Relaxed crystal structures

AlGeO3 (P-31m), relaxed in PBEsol:
{"group": "P-31m", "cell": {"a": 4.838, "c": 5.783}, "sites": [["Al", "2c", "1/3", "2/3", 0], ["Ge", "2e", 0, 0, 0.2907], ["O", "6k", 0.3461, 0, 0.1807]]}
